Relaxed structures: P63/mmc TiSe(10-10) on Pm-3n Mo3Si(100)

2 cells of TiSe(10-10) on 2 of Mo3Si(100), with [1-210] along [011]; the film is strained by +2.3% and +1.1% in the plane and −1.3% along its normal. The learned potential PET-MAD placed the film on the substrate, for up to three pairs of terminations. DFT then relaxed up to 6 Å on each side of the interface, with the rest of the substrate held and the rest of the film rigid, and the same atoms of each slab alone.

The interface (30 Mo, 16 Se, 10 Si and 16 Ti atoms), relaxed in r2SCAN+rVV10:
72
Lattice="4.8845 4.8845 0 -4.8845 4.8845 0 0 0 36" pbc="T T F"
Si 2.441 2.441 6.531
Si 2.441 7.326 6.531
Mo -3.616 4.878 6.646
Mo -1.266 4.885 6.649
Mo 1.268 4.878 6.646
Mo 3.619 4.885 6.649
Mo 0 2.441 7.467
Mo 0 7.326 7.467
Si 0.002 0.002 8.894
Mo -2.441 3.661 8.904
Mo 2.443 3.661 8.904
Si 0.002 4.886 8.894
Mo -2.441 6.11 8.905
Mo 2.443 6.11 8.905
Mo 0.001 2.442 10.034
Mo 0.001 7.326 10.034
Si -2.442 2.442 11.285
Si 2.442 2.442 11.285
Mo -3.663 4.884 11.285
Mo -1.221 4.884 11.285
Mo 1.221 4.884 11.285
Mo 3.663 4.884 11.285
Mo -0.011 2.449 12.502
Mo 0.005 7.327 12.503
Mo -2.439 3.643 13.745
Mo 2.439 3.649 13.666
Si -0.032 4.896 13.724
Si 4.863 4.895 13.707
Mo -2.463 6.128 13.695
Mo 2.433 6.131 13.712
Mo -0.024 2.461 14.945
Mo -0.023 7.337 14.948
Mo -3.657 4.864 16.038
Mo 1.199 4.892 16.045
Si 2.392 2.494 16.07
Mo 3.621 4.856 16.136
Si 2.45 7.309 16.21
Mo -1.221 4.981 16.281
Mo -0.123 2.489 17.387
Mo 0.172 7.271 17.426
Ti -2.296 3.783 18.503
Ti 2.286 5.705 18.486
Se -0.022 9.7 18.513
Se -1.788 6.29 18.804
Ti 0.227 2.235 19.815
Ti 0.327 7.145 20.011
Se 0.681 4.624 20.548
Se -2.121 2.402 20.693
Se -3.271 5.891 21.678
Se -0.954 8.512 21.691
Ti -0.697 6.115 22.635
Ti 1.453 3.368 22.693
Ti 1.403 8.264 22.716
Ti -0.699 1.227 22.752
Se -0.93 3.628 23.597
Se 1.656 5.893 23.632
Se -4.514 4.745 24.67
Se -2.071 7.188 24.67
Ti 0.399 2.274 25.642
Ti 2.841 4.716 25.642
Ti -2.101 4.774 25.645
Ti 0.341 7.217 25.645
Se -2.073 2.302 26.406
Se 0.369 4.744 26.406
Se -3.291 5.974 27.771
Se -0.849 8.417 27.771
Ti -0.987 1.23 28.289
Ti -3.147 3.389 28.288
Ti 1.455 3.672 28.289
Ti -0.705 5.832 28.288
Se -0.848 3.531 29.537
Se 1.594 5.974 29.537

The strained slab of P63/mmc TiSe(10-10) alone (16 Se and 16 Ti atoms), relaxed in r2SCAN+rVV10:
32
Lattice="4.8845 4.8845 0 -4.8845 4.8845 0 0 0 24" pbc="T T F"
Se -4.568 4.788 6.601
Se -2.126 7.23 6.601
Ti 0.438 2.225 7.839
Ti 2.88 4.667 7.839
Ti -2.246 4.909 7.839
Ti 0.196 7.351 7.839
Se -2.126 2.345 8.309
Se 0.316 4.787 8.309
Se -3.351 6.005 9.709
Se -0.908 8.448 9.709
Ti -0.934 1.146 10.364
Ti -3.325 3.537 10.362
Ti 1.508 3.588 10.364
Ti -0.883 5.979 10.362
Se -0.909 3.563 11.423
Se 1.533 6.005 11.423
Se -4.569 4.785 12.513
Se -2.127 7.227 12.513
Ti 0.343 2.313 13.485
Ti -2.157 4.814 13.489
Ti 2.785 4.755 13.485
Ti 0.286 7.256 13.489
Se -2.129 2.341 14.25
Se 0.313 4.783 14.25
Se -3.347 6.013 15.614
Se -0.905 8.456 15.614
Ti -1.043 1.269 16.133
Ti -3.203 3.428 16.132
Ti 1.4 3.712 16.133
Ti -0.761 5.871 16.132
Se -0.904 3.571 17.381
Se 1.538 6.013 17.381

The interface (30 Mo, 16 Se, 10 Si and 16 Ti atoms), relaxed in r2SCAN+rVV10:
72
Lattice="4.8845 4.8845 0 -4.8845 4.8845 0 0 0 38.4" pbc="T T F"
Mo -0.001 2.435 7.684
Mo -0.001 7.32 7.684
Si 0.001 0 8.697
Si 0.001 4.885 8.697
Mo -2.44 3.66 8.86
Mo 2.444 3.66 8.86
Mo -2.439 6.107 8.864
Mo 2.445 6.107 8.864
Mo 0.002 2.442 10.002
Mo 0.002 7.326 10.002
Si -2.441 2.445 11.238
Si 2.444 2.445 11.238
Mo -3.669 4.885 11.235
Mo -1.217 4.884 11.234
Mo 1.216 4.885 11.235
Mo 3.668 4.884 11.234
Mo 0.002 2.44 12.47
Mo 0.002 7.325 12.47
Si 0 0 13.668
Mo -2.442 3.663 13.668
Mo 2.442 3.663 13.668
Si 0 4.884 13.668
Mo -2.442 6.106 13.668
Mo 2.442 6.106 13.668
Mo -0.005 2.439 14.967
Mo 0.008 7.33 14.955
Mo -1.228 4.874 16.011
Mo 1.218 4.879 16.037
Si -2.435 2.45 16.078
Si 2.438 2.451 16.063
Mo -3.686 4.895 16.073
Mo 3.679 4.901 16.099
Mo 0.001 7.344 17.485
Mo 0.037 2.395 17.609
Si -0.085 4.914 18.257
Mo 2.514 3.643 18.439
Mo -2.449 3.708 18.416
Mo -2.398 6.11 18.386
Mo 2.422 6.101 18.389
Si 0.06 9.69 18.555
Se -0.932 2.396 20.16
Se 1.199 4.97 20.366
Ti 1.605 2.428 20.703
Ti 1.503 7.562 20.914
Ti -1.355 4.777 21.064
Ti 3.607 4.837 21.091
Se -1.009 7.281 21.923
Se -3.693 5.004 21.964
Se 0.131 3.62 23
Se 2.463 6.22 23.007
Ti -2.284 3.814 23.86
Ti 2.644 3.781 23.858
Ti -0.046 1.145 24.011
Ti -0.042 5.999 23.997
Se -2.425 6.195 24.9
Se 0.122 8.521 24.906
Se -1.137 2.481 25.955
Se 1.305 4.924 25.955
Ti 1.276 2.511 26.931
Ti -1.109 4.895 26.927
Ti 3.718 4.953 26.931
Ti 1.333 7.337 26.927
Se -3.581 4.923 27.692
Se -1.139 7.365 27.692
Se 0.085 3.71 29.056
Se 2.527 6.153 29.056
Ti 0.229 1.125 29.574
Ti 2.671 3.568 29.574
Ti -2.495 3.851 29.575
Ti -0.053 6.293 29.575
Se -2.356 6.152 30.823
Se 0.086 8.594 30.823
